Relaxed structures: I4/mmm MoSi2(110) on I4/mmm Pr2O2Te(103)

6 cells of MoSi2(110) on 3 of Pr2O2Te(103), with [1-11] along [3-1-1]; the film is strained by +3.2% and −0.4% in the plane and −0.2% along its normal. The learned potential PET-MAD placed the film on the substrate, for up to three pairs of terminations. DFT then relaxed up to 6 Å on each side of the interface, with the rest of the substrate held and the rest of the film rigid, and the same atoms of each slab alone.

The interface (36 Mo, 42 O, 42 Pr, 72 Si and 21 Te atoms), relaxed in r2SCAN+rVV10:
213
Lattice="2.0392 8.9149 0 -12.2352 0 0 0 0 46.08" pbc="T T F"
O -10.194 4.009 6.684
O -6.116 4.009 6.684
O -2.038 4.009 6.684
Pr -10.198 1.741 7.377
Pr -6.12 1.741 7.377
Pr -2.042 1.741 7.377
Pr -8.162 4.88 7.394
Pr -4.083 4.88 7.394
Pr -0.005 4.88 7.394
Te -10.202 7.85 7.366
Te -6.124 7.85 7.366
Te -2.046 7.85 7.366
O -8.157 2.65 8.13
O -4.079 2.65 8.13
O -0.001 2.65 8.13
O -10.195 1.31 9.643
O -6.117 1.31 9.643
O -2.038 1.31 9.643
Te -10.196 5.051 10.332
Te -6.117 5.051 10.332
Te -2.039 5.051 10.332
Pr -8.159 7.916 10.261
Pr -4.081 7.916 10.261
Pr -0.002 7.916 10.261
Pr -8.158 2.165 10.486
Pr -4.079 2.165 10.486
Pr -0.001 2.165 10.486
O -10.196 8.82 11.116
O -6.118 8.82 11.116
O -2.039 8.82 11.116
O -8.157 7.437 12.617
O -4.078 7.437 12.617
O 0 7.437 12.617
Pr -8.157 5.178 13.289
Pr -4.078 5.178 13.289
Pr 0 5.178 13.289
Te -10.196 2.28 13.358
Te -6.118 2.28 13.358
Te -2.039 2.28 13.358
Pr -10.196 8.296 13.427
Pr -6.118 8.296 13.427
Pr -2.039 8.296 13.427
O -10.196 6.038 14.1
O -6.118 6.038 14.1
O -2.039 6.038 14.1
O -8.157 4.638 15.583
O -4.078 4.638 15.583
O 0 4.638 15.583
Pr -8.157 2.38 16.256
Pr -4.078 2.38 16.256
Pr 0 2.38 16.256
Te -8.157 8.396 16.325
Te -4.078 8.396 16.325
Te 0 8.396 16.325
Pr -10.196 5.498 16.394
Pr -6.118 5.498 16.394
Pr -2.039 5.498 16.394
O -10.196 3.239 17.066
O -6.118 3.239 17.066
O -2.039 3.239 17.066
O -8.157 1.84 18.55
O -4.078 1.84 18.55
O 0 1.84 18.55
Pr -10.196 8.496 19.222
Pr -6.118 8.496 19.222
Pr -2.039 8.496 19.222
Te -8.157 5.597 19.291
Te -4.078 5.597 19.291
Te 0 5.597 19.291
Pr -10.196 2.699 19.36
Pr -6.118 2.699 19.36
Pr -2.039 2.699 19.36
O -10.196 0.44 20.033
O -6.118 0.44 20.033
O -2.039 0.44 20.033
O -10.198 7.99 21.522
O -6.112 7.961 21.525
O -2.059 7.951 21.521
Pr -10.193 5.719 22.154
Pr -6.128 5.673 22.194
Pr -2.053 5.685 22.2
Te -8.16 2.823 22.252
Te 0.005 2.81 22.259
Pr -4.089 8.806 22.349
Pr -0.017 8.82 22.324
Pr -8.146 8.851 22.321
Te -4.077 2.716 22.388
O -8.137 6.603 22.947
O -0.019 6.569 22.947
O -4.106 6.532 23.005
O -10.196 5.21 24.421
O -6.158 5.092 24.497
O -2.016 5.094 24.486
Pr -10.28 2.933 25.075
Te -0.08 0.047 25.196
Pr -1.93 2.875 25.236
Te -8.172 0.192 25.315
Pr -6.119 2.852 25.308
Pr -4.075 5.903 25.305
Pr -8.159 6.109 25.251
Pr 0.001 6.112 25.27
Te -2.234 8.714 25.409
O -4 3.502 25.978
O -8.324 3.798 25.966
O 0.099 3.872 25.994
Si -8.666 3.941 27.68
Si -2.871 0.464 28.138
Mo 0.73 4.355 28.125
Si -5.239 7.798 28.107
Mo 1.785 8.891 28.127
Si -5.449 1.021 28.162
Mo -8.03 1.362 28.186
Si -10.586 1.898 28.21
Mo -3.688 3.01 28.161
Si -1.844 4.916 28.199
Si -9.623 6.22 28.151
Si 0.007 6.951 28.231
Mo -2.611 7.428 28.16
Si -7.84 8.339 28.206
Si -1.11 2.44 28.269
Si -6.299 3.428 28.33
Si -4.513 5.478 28.304
Mo -7.031 5.905 28.339
Si -7.672 0.218 30.382
Mo -10.29 0.703 30.419
Si -0.632 1.174 30.402
Si -3.259 1.71 30.396
Mo -5.844 2.193 30.44
Si -8.468 2.673 30.359
Si -11.055 3.213 30.365
Mo -1.452 3.682 30.424
Si -4.036 4.158 30.427
Mo -9.287 5.159 30.441
Si 0.384 5.624 30.382
Si -2.231 6.177 30.394
Si -7.44 7.133 30.431
Si -10.047 7.644 30.36
Mo -0.408 8.139 30.406
Si -3.022 8.611 30.377
Si -6.681 4.686 30.453
Mo -4.802 6.668 30.47
Si -9.654 6.383 32.64
Si -2.847 0.445 32.671
Si -5.463 0.956 32.676
Mo -8.068 1.449 32.658
Si -10.669 1.933 32.657
Si -1.045 2.45 32.67
Mo -3.644 2.929 32.668
Si -6.253 3.415 32.677
Si -8.87 3.928 32.666
Mo 0.759 4.414 32.661
Si -1.831 4.907 32.676
Si -4.443 5.424 32.673
Mo -7.046 5.908 32.677
Si -0.022 6.909 32.657
Mo -2.619 7.396 32.666
Si -5.228 7.885 32.678
Si -7.847 8.395 32.677
Mo 1.787 8.875 32.658
Si -7.681 0.224 34.92
Mo -10.275 0.704 34.918
Si -0.639 1.186 34.917
Si -3.262 1.71 34.92
Mo -5.857 2.189 34.918
Si -8.456 2.672 34.917
Si -11.079 3.196 34.92
Mo -1.439 3.675 34.918
Si -4.037 4.157 34.917
Si -6.661 4.681 34.92
Mo -9.256 5.161 34.918
Si 0.381 5.643 34.917
Si -2.243 6.167 34.92
Mo -4.838 6.647 34.918
Si -7.436 7.129 34.917
Si -10.059 7.653 34.92
Mo -0.419 8.133 34.918
Si -3.018 8.615 34.917
Mo -8.067 1.446 37.138
Mo -3.649 2.932 37.138
Mo 0.77 4.418 37.138
Mo -7.047 5.904 37.138
Mo -2.629 7.389 37.138
Mo 1.789 8.875 37.138
Si -2.853 0.446 37.177
Si -5.466 0.964 37.178
Si -10.67 1.932 37.177
Si -1.048 2.45 37.178
Si -6.252 3.418 37.177
Si -8.865 3.936 37.178
Si -1.834 4.904 37.177
Si -4.447 5.422 37.178
Si -9.651 6.389 37.177
Si -0.029 6.907 37.178
Si -5.232 7.875 37.177
Si -7.845 8.393 37.178
Mo -10.273 0.705 39.314
Mo -5.855 2.191 39.314
Mo -1.437 3.677 39.314
Mo -9.253 5.163 39.314
Mo -4.835 6.648 39.314
Mo -0.417 8.134 39.314
Si -7.672 0.246 39.397
Si -0.642 1.166 39.396
Si -3.254 1.732 39.397
Si -8.459 2.652 39.396
Si -11.071 3.217 39.397
Si -4.041 4.137 39.396
Si -6.653 4.703 39.397
Si 0.378 5.623 39.396
Si -2.234 6.189 39.397
Si -7.439 7.109 39.396
Si -10.051 7.675 39.397
Si -3.021 8.595 39.396

The strained slab of I4/mmm MoSi2(110) alone (36 Mo and 72 Si atoms), relaxed in r2SCAN+rVV10:
108
Lattice="2.0392 8.9149 0 -12.2352 0 0 0 0 25.6" pbc="T T F"
Si -2.889 0.397 7.174
Si -5.487 1.008 7.174
Mo -8.096 1.445 7.249
Si -10.706 1.882 7.174
Si -1.068 2.494 7.174
Mo -3.678 2.931 7.249
Si -6.288 3.368 7.174
Si -8.885 3.98 7.174
Mo 0.74 4.417 7.249
Si -1.869 4.854 7.174
Si -4.467 5.466 7.174
Mo -7.076 5.903 7.249
Si -9.686 6.34 7.174
Si -0.049 6.952 7.174
Mo -2.658 7.389 7.249
Si -5.268 7.826 7.174
Si -7.866 8.437 7.174
Mo 1.76 8.874 7.249
Si -7.704 0.228 9.397
Mo -10.305 0.702 9.436
Si -0.672 1.177 9.397
Si -3.286 1.713 9.397
Mo -5.887 2.188 9.436
Si -8.488 2.663 9.397
Si -11.102 3.199 9.397
Mo -1.469 3.674 9.436
Si -4.07 4.149 9.397
Si -6.684 4.685 9.397
Mo -9.286 5.16 9.436
Si 0.348 5.635 9.397
Si -2.266 6.171 9.397
Mo -4.867 6.646 9.436
Si -7.469 7.12 9.397
Si -10.083 7.657 9.397
Mo -0.449 8.131 9.436
Si -3.05 8.606 9.397
Si -2.882 0.446 11.67
Si -5.493 0.96 11.67
Mo -8.096 1.445 11.669
Si -10.699 1.932 11.67
Si -1.075 2.445 11.67
Mo -3.678 2.931 11.669
Si -6.281 3.417 11.67
Si -8.892 3.931 11.67
Mo 0.74 4.417 11.669
Si -1.862 4.903 11.67
Si -4.474 5.417 11.67
Mo -7.077 5.903 11.669
Si -9.679 6.389 11.67
Si -0.056 6.903 11.67
Mo -2.658 7.389 11.669
Si -5.261 7.875 11.67
Si -7.872 8.389 11.67
Mo 1.76 8.874 11.669
Si -7.71 0.223 13.921
Mo -10.305 0.702 13.918
Si -0.668 1.184 13.918
Si -3.291 1.708 13.921
Mo -5.886 2.188 13.918
Si -8.485 2.67 13.918
Si -11.108 3.194 13.921
Mo -1.468 3.674 13.918
Si -4.067 4.156 13.918
Si -6.69 4.68 13.921
Mo -9.285 5.159 13.918
Si 0.351 5.642 13.918
Si -2.272 6.166 13.921
Mo -4.867 6.645 13.918
Si -7.465 7.127 13.918
Si -10.089 7.652 13.921
Mo -0.448 8.131 13.918
Si -3.047 8.613 13.918
Mo -8.096 1.445 16.138
Mo -3.678 2.93 16.138
Mo 0.741 4.416 16.138
Mo -7.076 5.902 16.138
Mo -2.658 7.388 16.138
Mo 1.76 8.874 16.138
Si -2.882 0.445 16.178
Si -5.496 0.963 16.178
Si -10.699 1.93 16.178
Si -1.077 2.449 16.178
Si -6.281 3.416 16.178
Si -8.894 3.934 16.178
Si -1.863 4.902 16.178
Si -4.476 5.42 16.178
Si -9.68 6.388 16.178
Si -0.058 6.906 16.178
Si -5.261 7.874 16.178
Si -7.875 8.392 16.178
Mo -10.302 0.704 18.314
Mo -5.884 2.189 18.314
Mo -1.466 3.675 18.314
Mo -9.283 5.161 18.314
Mo -4.864 6.647 18.314
Mo -0.446 8.133 18.314
Si -7.701 0.244 18.398
Si -0.671 1.164 18.397
Si -3.283 1.73 18.398
Si -8.488 2.65 18.397
Si -11.1 3.216 18.398
Si -4.07 4.136 18.397
Si -6.682 4.702 18.398
Si 0.348 5.622 18.397
Si -2.264 6.188 18.398
Si -7.468 7.107 18.397
Si -10.081 7.673 18.398
Si -3.05 8.593 18.397
